Relaxed structures from a DFT study of Sn on Si's site at the Si core of the basal 30° Shockley partial in SiC (P63mc)

They can include metastable forms and reference structures, such as a clean host or a free molecule. Learned potentials proposed many of the starting structures, and made any amorphous part.

The defect in the dipole's cell (C448Si447Sn), relaxed in r2SCAN:
896
Lattice="19.1785 -20.1684 -0.681 18.2296 20.1684 0.7312 0 0 12.3107" pbc="T T T"
Si 11.868 0.266 0.046
Si 20.805 -2.2 0.128
C 15.395 -0.329 0.086
C 17.272 -17.956 0.191
Si 20.836 -17.332 0.194
C 20.888 -15.442 0.248
C 20.891 -5.355 0.238
Si 19.1 -4.729 0.226
C 19.043 -2.834 0.156
C 24.405 -2.796 0.158
Si 15.489 -2.218 0.192
Si 26.178 -2.136 0.166
C 15.554 -15.431 0.286
Si 19.114 -14.808 0.259
C 19.141 -12.913 0.29
C 24.501 -12.928 0.311
Si 15.586 -12.284 0.325
Si 20.925 -12.29 0.289
C 15.593 -10.4 0.324
C 20.931 -10.399 0.3
Si 17.369 -9.77 0.301
Si 22.712 -9.766 0.319
C 17.361 -7.878 0.282
C 22.702 -7.865 0.312
Si 15.582 -7.259 0.297
Si 20.915 -7.245 0.28
C 15.561 -5.374 0.27
C 26.266 -5.326 0.333
Si 13.781 -4.754 0.311
Si 24.464 -4.699 0.263
C 13.74 -2.861 0.275
Si 10.25 -2.317 0.336
C 13.808 -12.897 0.365
C 10.257 -10.385 0.428
C 26.287 -10.407 0.379
Si 12.037 -9.77 0.376
Si 28.071 -9.772 0.447
C 12.033 -7.889 0.356
Si 10.253 -7.283 0.417
Si 26.278 -7.227 0.377
C 10.249 -5.412 0.421
C 28.065 -7.859 0.471
Si 8.479 -4.783 0.495
Si 29.911 -4.737 0.511
C 8.487 -2.905 0.534
C 30.022 -2.876 0.459
C 31.687 -5.372 0.591
Si 5 -2.221 0.649
Si 8.667 0.248 0.59
C 3.223 -2.844 0.665
Si 31.774 -2.196 0.669
C 5.075 -0.327 0.747
Si 3.326 0.313 0.776
Si 35.426 0.322 0.836
C 31.86 -0.293 0.857
Si 30.118 0.401 0.926
C 3.426 2.203 0.872
Si 7.051 2.787 0.936
C 8.848 2.115 0.988
C 30.216 2.278 1.024
Si 33.742 2.849 0.962
C 7.09 4.684 0.994
Si 5.303 5.337 0.962
Si 7.112 7.858 1.037
Si 10.698 5.295 1.12
Si 32.021 5.383 1.07
C 10.691 7.21 1.121
Si 28.474 2.94 1.157
C 28.486 4.813 1.169
Si 26.711 5.422 1.243
C 26.709 7.301 1.233
Si 12.473 7.851 1.204
Si 28.487 7.912 1.173
C 12.466 9.751 1.213
Si 24.927 10.402 1.228
C 24.93 12.283 1.223
Si 12.48 12.91 1.244
C 24.997 2.264 1.316
C 12.498 4.683 1.257
C 23.181 4.756 1.322
Si 16.078 5.349 1.327
Si 21.404 5.374 1.342
C 16.054 7.244 1.282
C 21.384 7.266 1.309
Si 17.829 7.875 1.303
Si 23.153 7.899 1.284
C 17.82 9.764 1.291
C 23.15 9.779 1.265
Si 14.252 10.384 1.259
Si 19.598 10.399 1.291
C 14.26 12.282 1.279
C 19.606 12.292 1.298
Si 17.831 12.914 1.306
Si 23.16 12.91 1.269
C 17.857 14.803 1.337
C 23.176 14.793 1.3
Si 16.086 15.436 1.336
Si 21.412 15.431 1.336
Si 25.108 0.37 1.419
C 14.341 2.19 1.422
C 19.706 2.216 1.429
Si 12.524 2.786 1.353
Si 17.918 2.837 1.427
Si 23.222 2.867 1.37
C 17.866 4.726 1.358
C 16.14 17.332 1.398
Si 17.928 17.963 1.416
C 23.357 -0.289 1.507
Si 19.803 0.321 1.535
C 18.007 19.859 1.493
C 18.056 -0.321 1.575
Si 14.452 0.299 1.599
C 19.932 -17.959 1.719
Si 18.167 -17.328 1.739
C 16.39 -2.845 1.731
C 21.719 -2.821 1.688
Si 18.145 -2.209 1.684
Si 23.487 -2.177 1.675
C 12.662 -0.351 1.693
C 18.216 -15.438 1.793
Si 16.447 -14.803 1.825
Si 21.793 -14.815 1.795
C 21.818 -12.917 1.826
Si 18.252 -12.289 1.834
Si 23.606 -12.296 1.848
C 18.259 -10.401 1.838
Si 20.038 -9.768 1.836
C 14.694 -7.878 1.846
C 20.029 -7.872 1.821
Si 18.246 -7.252 1.814
C 18.222 -5.364 1.778
C 23.575 -5.337 1.809
Si 16.439 -4.738 1.791
Si 21.776 -4.717 1.769
C 26.991 -2.802 1.771
Si 12.827 -2.233 1.806
C 16.471 -12.91 1.855
Si 12.925 -12.269 1.914
C 12.928 -10.393 1.906
C 23.608 -10.399 1.865
Si 14.703 -9.768 1.866
Si 25.392 -9.764 1.909
C 25.384 -7.854 1.913
Si 12.913 -7.264 1.883
Si 23.594 -7.234 1.854
C 12.893 -5.377 1.866
Si 11.113 -4.756 1.943
Si 27.144 -4.692 1.885
C 11.067 -2.83 1.95
Si 9.364 -9.771 1.976
C 9.363 -7.896 1.962
Si 7.59 -7.274 2.022
Si 28.964 -7.22 2.029
C 7.599 -5.399 2.044
C 28.971 -5.301 2.044
Si 5.84 -4.749 2.104
Si 7.666 -2.258 2.116
Sn 28.984 -2.141 2.141
Si 32.587 -4.73 2.156
C 5.878 -2.855 2.162
C 32.638 -2.83 2.224
Si 2.351 -2.208 2.215
C 7.827 -0.366 2.194
Si 34.439 -2.203 2.263
C 2.421 -0.313 2.292
Si 0.668 0.319 2.316
Si 6.026 0.287 2.276
C 34.532 -0.306 2.363
Si 32.778 0.331 2.397
C 6.126 2.175 2.443
Si 4.345 2.82 2.428
C 29.188 -0.068 2.471
C 32.85 2.224 2.498
C 4.395 4.713 2.485
Si 9.781 2.727 2.618
Si 31.102 2.88 2.567
C 9.792 4.645 2.623
C 31.13 4.765 2.616
Si 8.001 5.308 2.557
C 8.008 7.22 2.581
Si 9.793 7.847 2.65
C 27.581 2.412 2.715
Si 29.373 5.43 2.689
C 29.378 7.305 2.702
C 9.787 9.752 2.676
Si 11.569 10.39 2.742
Si 25.829 2.947 2.827
C 25.816 4.812 2.802
Si 13.396 5.328 2.798
Si 24.047 5.408 2.846
C 13.376 7.229 2.758
C 18.722 7.255 2.849
C 24.04 7.29 2.821
Si 15.156 7.863 2.809
Si 20.494 7.885 2.846
Si 25.816 7.908 2.777
C 15.147 9.755 2.805
C 20.487 9.771 2.829
C 25.815 9.781 2.759
Si 16.928 10.392 2.827
Si 22.263 10.404 2.809
C 11.569 12.298 2.769
C 16.936 12.289 2.841
C 22.27 12.291 2.81
Si 15.157 12.911 2.828
Si 20.498 12.915 2.838
C 11.607 2.136 2.895
C 22.359 2.231 2.931
Si 15.239 2.824 2.949
C 15.192 4.713 2.866
C 20.528 4.736 2.894
Si 18.746 5.361 2.89
C 15.185 14.804 2.86
C 20.519 14.802 2.869
Si 18.752 15.435 2.886
C 18.799 17.33 2.945
C 25.952 -0.278 2.966
Si 22.454 0.336 3.037
C 17.037 2.206 2.975
Si 20.578 2.848 2.953
C 15.402 -0.333 3.131
C 20.704 -0.31 3.09
Si 17.148 0.311 3.088
Si 27.577 0.606 3.088
C 19.045 -2.833 3.237
Si 20.809 -2.199 3.21
C 17.271 -17.956 3.27
Si 20.837 -17.333 3.27
C 20.888 -15.442 3.325
Si 19.114 -14.808 3.336
C 15.561 -5.374 3.345
C 20.892 -5.353 3.317
Si 19.101 -4.728 3.305
C 13.741 -2.866 3.332
C 24.391 -2.801 3.268
Si 15.489 -2.221 3.257
Si 26.152 -2.141 3.268
Si 11.792 0.255 3.294
C 15.553 -15.431 3.365
C 13.807 -12.897 3.444
C 19.141 -12.913 3.367
C 24.499 -12.925 3.389
Si 15.586 -12.284 3.401
Si 20.925 -12.29 3.367
C 15.593 -10.401 3.399
C 20.931 -10.399 3.377
Si 17.369 -9.77 3.378
Si 22.713 -9.765 3.397
C 12.033 -7.889 3.433
C 17.361 -7.878 3.358
C 22.703 -7.863 3.39
Si 15.582 -7.259 3.375
Si 20.916 -7.245 3.358
C 26.267 -5.315 3.433
Si 13.782 -4.756 3.383
Si 24.46 -4.699 3.353
C 10.257 -10.386 3.506
C 26.287 -10.406 3.458
Si 12.037 -9.771 3.452
Si 28.071 -9.77 3.523
C 28.065 -7.857 3.549
Si 10.253 -7.284 3.485
Si 26.278 -7.221 3.466
C 10.248 -5.414 3.491
Si 8.477 -4.789 3.584
Si 29.915 -4.718 3.645
C 8.475 -2.916 3.645
Si 10.229 -2.315 3.597
C 31.687 -5.366 3.674
C 3.223 -2.844 3.736
Si 5.002 -2.221 3.718
C 30.041 -2.853 3.832
Si 31.794 -2.194 3.799
C 5.084 -0.326 3.79
Si 3.331 0.312 3.833
Si 8.594 0.263 3.84
C 31.889 -0.291 3.924
Si 35.425 0.322 3.918
C 3.429 2.202 3.946
Si 30.163 0.39 4.014
Si 7.037 2.802 4.021
Si 33.742 2.848 4.042
Si 5.3 5.342 4.04
C 8.813 2.139 4.084
C 30.213 2.276 4.121
C 7.082 4.694 4.073
Si 7.111 7.858 4.115
C 10.218 -0.506 4.159
Si 28.482 2.991 4.234
C 28.492 4.843 4.248
Si 10.7 5.296 4.194
Si 32.02 5.383 4.151
C 10.691 7.21 4.197
C 12.504 4.688 4.328
Si 26.709 5.429 4.321
C 26.708 7.305 4.311
Si 12.474 7.851 4.281
Si 28.488 7.91 4.253
C 12.466 9.751 4.291
C 23.15 9.779 4.344
Si 14.252 10.385 4.337
Si 24.927 10.402 4.305
C 24.93 12.284 4.299
Si 12.479 12.914 4.323
Si 23.16 12.91 4.345
C 24.998 2.258 4.397
Si 12.537 2.796 4.424
C 17.865 4.725 4.436
C 23.182 4.756 4.401
Si 16.076 5.347 4.405
Si 21.404 5.374 4.421
C 16.053 7.244 4.36
C 21.384 7.266 4.387
Si 17.829 7.875 4.381
Si 23.154 7.9 4.363
C 17.82 9.764 4.369
Si 19.598 10.399 4.369
C 14.259 12.284 4.357
C 19.606 12.292 4.377
Si 17.831 12.914 4.385
C 17.857 14.804 4.416
C 23.176 14.793 4.373
Si 16.086 15.437 4.415
Si 21.413 15.432 4.411
Si 25.073 0.357 4.515
C 14.357 2.192 4.494
C 19.703 2.216 4.506
Si 17.915 2.835 4.505
Si 23.222 2.868 4.451
C 16.138 17.333 4.478
Si 17.927 17.963 4.494
C 23.341 -0.294 4.603
Si 19.796 0.321 4.612
C 18.005 19.859 4.575
C 12.847 -0.366 4.75
C 18.04 -0.319 4.653
Si 14.536 0.298 4.662
C 19.936 -17.96 4.796
Si 18.17 -17.328 4.817
C 16.379 -2.841 4.809
C 21.715 -2.822 4.774
Si 18.139 -2.208 4.762
Si 23.48 -2.18 4.77
C 18.217 -15.438 4.871
Si 16.448 -14.803 4.903
Si 21.79 -14.812 4.874
C 16.471 -12.909 4.933
C 21.817 -12.915 4.904
Si 18.252 -12.289 4.911
Si 23.605 -12.296 4.926
C 18.259 -10.4 4.916
C 23.608 -10.399 4.943
Si 14.707 -9.774 4.944
Si 20.037 -9.768 4.913
C 14.705 -7.891 4.923
C 20.027 -7.872 4.899
Si 18.244 -7.252 4.892
Si 23.594 -7.233 4.934
C 12.927 -5.417 4.943
C 18.219 -5.363 4.856
C 23.574 -5.338 4.893
Si 16.434 -4.736 4.869
Si 21.775 -4.718 4.851
C 27.212 -2.724 4.874
Si 12.872 -2.26 4.88
Si 12.925 -12.269 4.994
C 12.929 -10.392 4.985
Si 25.392 -9.765 4.988
C 9.365 -7.888 5.04
C 25.383 -7.855 4.994
Si 12.93 -7.284 4.96
Si 11.154 -4.836 5.017
Si 27.19 -4.661 4.97
C 11.167 -3.007 5.019
Si 9.366 -9.767 5.054
Si 7.589 -7.276 5.101
Si 28.963 -7.233 5.11
C 7.591 -5.404 5.125
C 28.972 -5.333 5.131
Si 5.83 -4.755 5.182
Si 32.592 -4.724 5.239
C 5.845 -2.869 5.242
Si 7.603 -2.25 5.198
C 32.668 -2.827 5.325
Si 2.359 -2.209 5.292
Si 29.072 -2.159 5.26
C 7.615 -0.357 5.294
Si 34.451 -2.201 5.353
C 2.441 -0.313 5.368
C 34.528 -0.304 5.447
Si 0.679 0.318 5.393
Si 5.93 0.303 5.367
Si 27.634 0.56 5.437
C 29.276 -0.282 5.538
Si 32.77 0.334 5.487
C 6.102 2.189 5.523
Si 4.334 2.831 5.508
C 32.85 2.225 5.579
C 4.388 4.72 5.563
Si 8.003 5.309 5.633
Si 9.8 2.74 5.685
Si 31.1 2.88 5.656
C 9.797 4.652 5.7
C 31.13 4.764 5.7
C 8.008 7.22 5.659
Si 9.793 7.847 5.727
C 27.621 2.379 5.795
Si 29.373 5.428 5.778
C 13.375 7.227 5.837
C 29.378 7.304 5.784
C 9.787 9.752 5.753
C 25.817 9.783 5.837
Si 11.57 10.389 5.82
C 11.57 12.296 5.847
C 10.244 -0.514 5.898
Si 25.851 2.923 5.907
C 15.19 4.712 5.947
C 25.827 4.796 5.878
Si 13.394 5.325 5.879
Si 24.054 5.401 5.924
C 18.722 7.255 5.927
C 24.044 7.285 5.899
Si 15.155 7.863 5.887
Si 20.494 7.885 5.923
Si 25.818 7.909 5.856
C 15.146 9.756 5.883
C 20.488 9.771 5.907
Si 16.927 10.392 5.905
Si 22.264 10.405 5.887
C 16.935 12.289 5.919
C 22.271 12.293 5.888
Si 15.157 12.912 5.906
Si 20.498 12.916 5.916
C 15.186 14.804 5.939
C 20.522 14.803 5.946
C 11.638 2.154 5.954
C 22.355 2.232 6.009
Si 15.236 2.823 6.03
Si 20.576 2.849 6.03
C 20.527 4.737 5.971
Si 18.746 5.361 5.967
Si 18.755 15.436 5.964
C 18.804 17.331 6.022
C 26.052 -0.247 6.067
Si 22.443 0.338 6.121
C 17.035 2.207 6.057
C 15.394 -0.329 6.241
C 20.696 -0.31 6.167
Si 11.868 0.266 6.201
Si 17.144 0.312 6.185
C 17.274 -17.955 6.348
Si 20.836 -17.332 6.349
C 19.043 -2.834 6.314
C 24.444 -2.788 6.332
Si 15.488 -2.218 6.347
Si 20.805 -2.198 6.289
Si 26.236 -2.12 6.345
C 15.555 -15.43 6.443
C 20.888 -15.442 6.403
Si 19.114 -14.808 6.414
C 19.141 -12.913 6.445
Si 20.925 -12.29 6.445
C 17.361 -7.878 6.437
Si 20.915 -7.245 6.436
C 15.56 -5.374 6.425
C 20.89 -5.355 6.395
Si 19.1 -4.728 6.383
Si 24.475 -4.691 6.426
C 13.74 -2.861 6.43
C 13.808 -12.897 6.522
C 24.501 -12.929 6.466
Si 15.587 -12.284 6.481
C 15.593 -10.4 6.48
C 20.931 -10.399 6.455
C 26.287 -10.408 6.535
Si 12.037 -9.77 6.531
Si 17.369 -9.77 6.456
Si 22.712 -9.765 6.475
C 12.033 -7.889 6.511
C 22.702 -7.865 6.468
Si 15.581 -7.259 6.453
Si 26.283 -7.216 6.54
C 26.28 -5.302 6.503
Si 13.78 -4.754 6.466
Si 10.249 -2.317 6.491
C 10.257 -10.385 6.584
Si 28.07 -9.774 6.602
C 28.064 -7.863 6.628
Si 10.253 -7.283 6.573
C 10.249 -5.411 6.576
C 31.675 -5.351 6.75
Si 8.479 -4.783 6.65
Si 29.894 -4.702 6.704
C 8.487 -2.905 6.69
Si 8.667 0.248 6.745
C 3.223 -2.844 6.82
C 29.943 -2.803 6.794
Si 5 -2.221 6.804
Si 31.759 -2.187 6.859
C 5.075 -0.327 6.902
Si 3.327 0.313 6.931
C 31.864 -0.291 7.015
Si 35.429 0.323 6.994
C 3.426 2.203 7.027
Si 30.106 0.359 7.092
C 8.848 2.115 7.143
Si 7.051 2.787 7.091
Si 33.744 2.849 7.12
C 7.09 4.684 7.149
Si 5.303 5.337 7.117
C 30.208 2.248 7.194
Si 32.022 5.383 7.229
Si 7.111 7.857 7.192
Si 28.477 2.935 7.316
C 28.488 4.809 7.328
Si 10.698 5.295 7.275
C 10.691 7.21 7.276
Si 28.488 7.911 7.33
C 12.498 4.683 7.412
Si 26.713 5.419 7.399
C 16.054 7.245 7.438
C 26.71 7.299 7.389
Si 12.473 7.851 7.359
Si 23.154 7.898 7.44
C 12.466 9.751 7.368
C 17.82 9.764 7.447
C 23.15 9.778 7.421
Si 14.25 10.388 7.415
Si 19.599 10.399 7.447
Si 24.927 10.402 7.384
C 14.255 12.289 7.435
C 24.93 12.283 7.378
Si 12.473 12.921 7.4
Si 23.16 12.91 7.425
C 24.997 2.263 7.47
Si 12.524 2.786 7.508
Si 23.223 2.867 7.526
C 17.866 4.726 7.513
C 23.182 4.755 7.478
Si 16.078 5.349 7.482
Si 21.404 5.374 7.498
C 21.385 7.266 7.464
Si 17.829 7.875 7.459
C 19.607 12.292 7.454
Si 17.831 12.914 7.462
C 17.859 14.803 7.493
C 23.176 14.792 7.455
Si 16.089 15.437 7.493
Si 21.413 15.431 7.491
Si 25.11 0.369 7.574
C 14.341 2.19 7.577
C 19.705 2.217 7.584
Si 17.917 2.838 7.582
C 16.15 17.332 7.559
Si 17.933 17.964 7.573
C 18.009 19.86 7.65
C 18.055 -0.321 7.73
C 23.358 -0.288 7.662
Si 19.801 0.322 7.69
C 21.727 -2.82 7.843
Si 18.143 -2.209 7.84
Si 23.501 -2.175 7.833
C 12.662 -0.351 7.849
Si 14.451 0.299 7.755
C 19.933 -17.959 7.875
Si 18.17 -17.327 7.895
C 18.217 -15.438 7.949
C 18.221 -5.365 7.933
Si 16.438 -4.738 7.946
Si 21.779 -4.717 7.924
C 16.388 -2.845 7.886
Si 16.449 -14.803 7.981
Si 21.793 -14.816 7.951
C 16.472 -12.91 8.01
C 21.818 -12.917 7.981
Si 18.252 -12.289 7.989
Si 23.606 -12.296 8.003
C 18.259 -10.401 7.993
C 23.608 -10.399 8.02
Si 14.703 -9.768 8.022
Si 20.037 -9.768 7.991
C 14.694 -7.878 8.001
C 20.027 -7.873 7.976
Si 12.913 -7.264 8.038
Si 18.245 -7.252 7.969
Si 23.594 -7.233 8.008
C 12.893 -5.377 8.021
C 23.578 -5.337 7.964
C 27.197 -2.733 7.963
Si 12.827 -2.233 7.962
Si 12.925 -12.269 8.07
C 12.928 -10.392 8.062
Si 9.364 -9.771 8.131
Si 25.392 -9.764 8.064
C 9.363 -7.896 8.117
C 25.385 -7.852 8.068
Si 11.113 -4.756 8.098
Si 27.187 -4.662 8.05
C 11.066 -2.83 8.105
Si 7.59 -7.274 8.177
Si 28.963 -7.232 8.184
C 7.599 -5.399 8.2
C 28.971 -5.329 8.201
Si 5.84 -4.749 8.259
Si 32.588 -4.724 8.312
C 5.878 -2.855 8.318
Si 7.666 -2.258 8.271
Si 29.024 -2.146 8.299
C 7.827 -0.367 8.349
C 32.649 -2.829 8.382
Si 2.354 -2.208 8.37
Si 34.445 -2.201 8.421
C 2.422 -0.313 8.448
Si 6.027 0.287 8.431
C 34.533 -0.305 8.52
Si 0.67 0.32 8.472
C 29.163 -0.26 8.6
Si 32.778 0.332 8.553
C 6.126 2.174 8.598
Si 4.345 2.819 8.583
C 4.395 4.712 8.64
C 32.852 2.223 8.654
Si 31.1 2.868 8.724
Si 8.001 5.307 8.712
C 8.008 7.219 8.736
Si 9.781 2.727 8.773
C 9.792 4.644 8.778
C 31.13 4.757 8.773
Si 29.374 5.425 8.846
Si 9.793 7.846 8.805
C 9.788 9.751 8.83
C 27.592 2.375 8.864
C 13.376 7.229 8.913
C 29.379 7.302 8.858
Si 25.818 7.906 8.933
C 25.816 9.78 8.914
Si 11.57 10.389 8.898
C 11.57 12.297 8.924
Si 25.837 2.93 8.98
C 15.191 4.713 9.022
C 20.528 4.736 9.049
C 25.822 4.8 8.957
Si 13.396 5.328 8.953
Si 18.746 5.361 9.045
Si 24.051 5.402 9.001
C 18.722 7.255 9.005
C 24.042 7.286 8.977
Si 15.155 7.865 8.964
Si 20.495 7.885 9.001
C 15.146 9.758 8.96
C 20.488 9.77 8.984
Si 16.927 10.393 8.983
Si 22.264 10.403 8.965
C 16.935 12.29 8.996
C 22.27 12.291 8.966
Si 15.156 12.913 8.984
Si 20.498 12.915 8.993
C 15.184 14.806 9.015
C 20.521 14.801 9.024
Si 18.755 15.435 9.042
C 25.946 -0.286 9.122
C 11.607 2.136 9.05
C 17.037 2.206 9.13
C 22.359 2.231 9.086
Si 15.239 2.824 9.105
Si 20.577 2.848 9.108
C 18.805 17.329 9.101
C 20.702 -0.311 9.243
Si 17.147 0.311 9.243
Si 22.453 0.336 9.19
Si 27.588 0.554 9.223
C 15.402 -0.333 9.286
C 17.273 -17.955 9.425
Si 20.838 -17.333 9.425
C 19.044 -2.833 9.39
C 24.425 -2.803 9.409
Si 15.488 -2.221 9.412
Si 20.808 -2.199 9.361
Si 26.204 -2.141 9.418
Si 11.792 0.255 9.45
C 15.555 -15.431 9.519
C 20.889 -15.442 9.48
Si 19.115 -14.808 9.492
C 19.141 -12.913 9.523
C 24.499 -12.926 9.544
Si 20.925 -12.29 9.522
C 20.931 -10.399 9.532
Si 17.369 -9.77 9.533
C 17.361 -7.878 9.514
C 22.702 -7.865 9.543
Si 15.582 -7.259 9.53
Si 20.915 -7.246 9.512
C 15.561 -5.374 9.5
C 20.891 -5.355 9.469
Si 13.781 -4.756 9.539
Si 19.1 -4.728 9.459
Si 24.468 -4.7 9.502
C 13.74 -2.866 9.487
C 13.808 -12.896 9.597
Si 15.586 -12.284 9.556
C 15.593 -10.4 9.554
C 26.286 -10.409 9.611
Si 12.037 -9.771 9.607
Si 22.712 -9.766 9.552
C 12.033 -7.889 9.589
Si 10.253 -7.284 9.641
Si 26.281 -7.219 9.616
C 10.248 -5.414 9.647
C 26.276 -5.306 9.58
C 10.257 -10.387 9.661
Si 28.069 -9.775 9.678
C 28.063 -7.866 9.701
Si 8.477 -4.789 9.739
C 31.676 -5.353 9.826
Si 29.895 -4.705 9.765
C 8.475 -2.916 9.801
C 29.943 -2.805 9.809
Si 10.229 -2.315 9.752
C 3.224 -2.844 9.892
Si 5.002 -2.221 9.874
Si 31.762 -2.195 9.919
C 5.085 -0.326 9.946
Si 3.331 0.312 9.988
Si 8.594 0.263 9.995
C 31.881 -0.298 10.073
Si 35.425 0.323 10.073
C 3.429 2.202 10.102
Si 30.144 0.345 10.152
C 8.813 2.138 10.239
Si 7.037 2.802 10.176
Si 33.744 2.848 10.196
C 7.082 4.694 10.228
Si 5.3 5.341 10.196
C 10.218 -0.506 10.314
C 30.205 2.246 10.264
Si 10.7 5.295 10.35
Si 32.021 5.384 10.303
Si 7.111 7.856 10.269
Si 28.481 2.972 10.383
C 28.492 4.829 10.401
C 10.691 7.21 10.353
Si 12.474 7.85 10.436
Si 28.488 7.909 10.407
C 12.466 9.75 10.446
C 12.504 4.687 10.483
Si 26.711 5.423 10.476
C 16.053 7.244 10.515
C 21.385 7.265 10.542
C 26.709 7.3 10.466
Si 17.829 7.875 10.536
Si 23.155 7.898 10.518
C 17.82 9.764 10.524
C 23.151 9.778 10.499
Si 14.25 10.387 10.492
Si 19.598 10.399 10.524
Si 24.927 10.402 10.46
C 14.255 12.289 10.512
C 19.606 12.292 10.531
C 24.93 12.283 10.455
Si 12.474 12.92 10.478
Si 17.831 12.914 10.54
Si 23.16 12.91 10.5
C 23.177 14.793 10.528
C 14.357 2.191 10.649
C 24.997 2.253 10.551
Si 12.537 2.796 10.58
Si 23.223 2.866 10.605
C 17.865 4.725 10.591
C 23.183 4.754 10.556
Si 16.076 5.347 10.56
Si 21.405 5.373 10.576
C 17.859 14.803 10.571
Si 16.088 15.437 10.569
Si 21.413 15.432 10.566
C 16.148 17.333 10.63
Si 17.932 17.963 10.648
Si 25.068 0.352 10.667
C 19.703 2.216 10.661
Si 17.915 2.835 10.66
C 18.006 19.859 10.731
C 18.04 -0.319 10.808
C 23.337 -0.298 10.754
Si 14.536 0.298 10.817
Si 19.796 0.32 10.766
C 21.714 -2.825 10.918
Si 18.139 -2.208 10.916
Si 23.479 -2.185 10.906
C 12.847 -0.366 10.905
C 19.936 -17.96 10.952
Si 18.17 -17.329 10.972
C 18.217 -15.438 11.026
Si 21.79 -14.812 11.029
Si 18.244 -7.252 11.047
C 18.219 -5.363 11.01
C 23.572 -5.342 11.04
Si 16.434 -4.736 11.024
Si 21.774 -4.72 11.001
C 16.379 -2.841 10.964
C 27.201 -2.729 11.037
Si 12.873 -2.26 11.036
Si 16.448 -14.802 11.058
C 16.471 -12.909 11.088
C 21.816 -12.915 11.06
Si 12.925 -12.269 11.147
Si 18.252 -12.289 11.067
Si 23.605 -12.297 11.081
C 12.928 -10.392 11.139
C 18.259 -10.401 11.071
C 23.607 -10.4 11.098
Si 14.707 -9.774 11.099
Si 20.037 -9.768 11.068
Si 25.391 -9.767 11.14
C 14.705 -7.891 11.079
C 20.027 -7.872 11.054
C 25.382 -7.859 11.141
Si 12.93 -7.284 11.116
Si 23.593 -7.237 11.085
C 12.927 -5.417 11.099
Si 27.187 -4.667 11.125
Si 9.366 -9.767 11.209
C 9.365 -7.888 11.195
Si 11.154 -4.836 11.173
C 11.167 -3.007 11.175
Si 7.589 -7.276 11.256
Si 28.963 -7.237 11.255
C 7.591 -5.404 11.28
C 28.971 -5.339 11.265
Si 5.83 -4.755 11.338
Si 29.062 -2.17 11.335
Si 32.592 -4.728 11.387
C 5.845 -2.869 11.397
C 32.663 -2.829 11.445
Si 7.603 -2.25 11.353
Si 2.359 -2.209 11.448
C 7.615 -0.357 11.45
Si 34.449 -2.202 11.492
C 2.441 -0.313 11.524
Si 0.679 0.318 11.548
Si 5.93 0.303 11.522
C 34.524 -0.305 11.598
Si 32.766 0.332 11.636
Si 27.631 0.543 11.586
C 29.273 -0.297 11.704
C 6.102 2.188 11.679
C 32.848 2.223 11.729
Si 4.334 2.831 11.664
C 4.388 4.72 11.719
Si 9.8 2.74 11.841
Si 31.1 2.881 11.796
C 31.13 4.765 11.845
Si 8.003 5.309 11.789
C 8.008 7.22 11.814
C 27.619 2.365 11.947
C 9.797 4.652 11.855
Si 29.372 5.426 11.929
C 29.378 7.302 11.938
Si 9.793 7.846 11.883
C 9.787 9.751 11.908
C 25.828 4.792 12.033
Si 13.394 5.325 12.034
C 13.375 7.227 11.992
Si 15.155 7.863 12.042
Si 25.818 7.908 12.011
C 15.146 9.755 12.037
C 25.817 9.782 11.992
Si 11.57 10.388 11.974
Si 22.264 10.404 12.042
C 11.571 12.294 12
C 22.271 12.293 12.043
C 10.245 -0.514 12.054
C 11.638 2.154 12.11
Si 25.851 2.918 12.061
C 15.19 4.712 12.102
C 20.528 4.736 12.126
Si 18.746 5.361 12.122
Si 24.055 5.399 12.079
C 18.722 7.255 12.082
C 24.044 7.284 12.055
Si 20.494 7.885 12.078
C 20.488 9.771 12.062
Si 16.928 10.392 12.06
C 16.936 12.288 12.073
Si 15.157 12.911 12.061
Si 20.498 12.915 12.071
C 15.186 14.803 12.091
C 20.522 14.802 12.102
Si 18.755 15.436 12.119
C 26.042 -0.255 12.219
C 17.035 2.206 12.212
C 22.356 2.23 12.163
Si 15.236 2.823 12.185
Si 20.576 2.848 12.185
C 18.804 17.331 12.178
C 20.696 -0.312 12.321
Si 17.145 0.312 12.341
Si 22.443 0.335 12.275
